SrGd2O4 (Fd-3m)

The starting structure is a guess, made by putting other elements into a known structure and scaling its cell.

How was it computed?
Our DFT code relaxed the cell in PBEsol, with our DFT code's soft PAW datasets, plane waves to 420 eV, Gaussian smearing of 0.02 eV. A copy was also relaxed with the machine-learned potential SevenNet-0.

Computing times, on virtual CPUs of a shared Intel Xeon server
Method | k-points | One run
PBEsol (our DFT code) | 5×5×5 | 81 s on 2 CPUs
r2SCAN (our DFT code) | 5×5×5 | 89 s on 1 CPU
mBEEF (VASP) | 5×5×5 | not given
HSE06 (our DFT code) | 2×2×2 | 2.2 min on 1 CPU
B3LYP (our DFT code) | 2×2×2 | 2.3 min on 1 CPU
B3LYP (VASP) | 3×3×3 | not given
HSE06 (VASP) | 3×3×3 | not given
SevenNet-0 | n/a | under 1 s on 1 CPU
One run is the wall time to compute the 14-atom cell from scratch, at fixed geometry with those k-points, plus any analysis of its bands, orbitals and charges, which differs between methods. Semilocal runs correct the energies, forces and stresses of HSE06 (our DFT code) and B3LYP (our DFT code) for a coarse k-mesh, and a single run's time leaves them out.

PBEsol often misses the gap of magnetic compounds like this one. PBEsol: Without U the 4f levels lie too near the Fermi level. Bulk SrGd2O4 was computed with parallel spins. At its relaxed geometry under PBEsol, the lower of two antiparallel starts ends within 15 meV per magnetic atom, so the true order is left open.

What does the calculation predict?
Formation energy (eV/atom): PBEsol gives −3.314, SevenNet-0 gives −3.294
Bulk modulus (GPa): PBEsol gives 111, SevenNet-0 gives 102
Shear modulus (GPa): PBEsol gives 38, SevenNet-0 gives 36

What is known of its stability?
At 0 K, PBEsol finds no imaginary vibration at the zone centre.

Where are the atoms?
The crystal is cubic (Fd-3m). Its primitive cell in extended XYZ format, in Å:
14
Lattice="0 4.919 4.919 4.919 0 4.919 4.919 4.919 0" pbc="T T T"
O 8.766 8.766 8.766
O 3.532 3.532 3.532
O 3.532 6.306 6.306
O 8.766 5.991 5.991
O 5.991 5.991 8.766
O 6.306 6.306 3.532
O 6.306 3.532 6.306
O 5.991 8.766 5.991
Sr 7.379 7.379 7.379
Sr 4.919 4.919 4.919
Gd 1.23 1.23 1.23
Gd 1.23 3.689 3.689
Gd 3.689 3.689 1.23
Gd 3.689 1.23 3.689

Sr has 4 O at 2.40 Å; Gd has 6 O at 2.31 Å.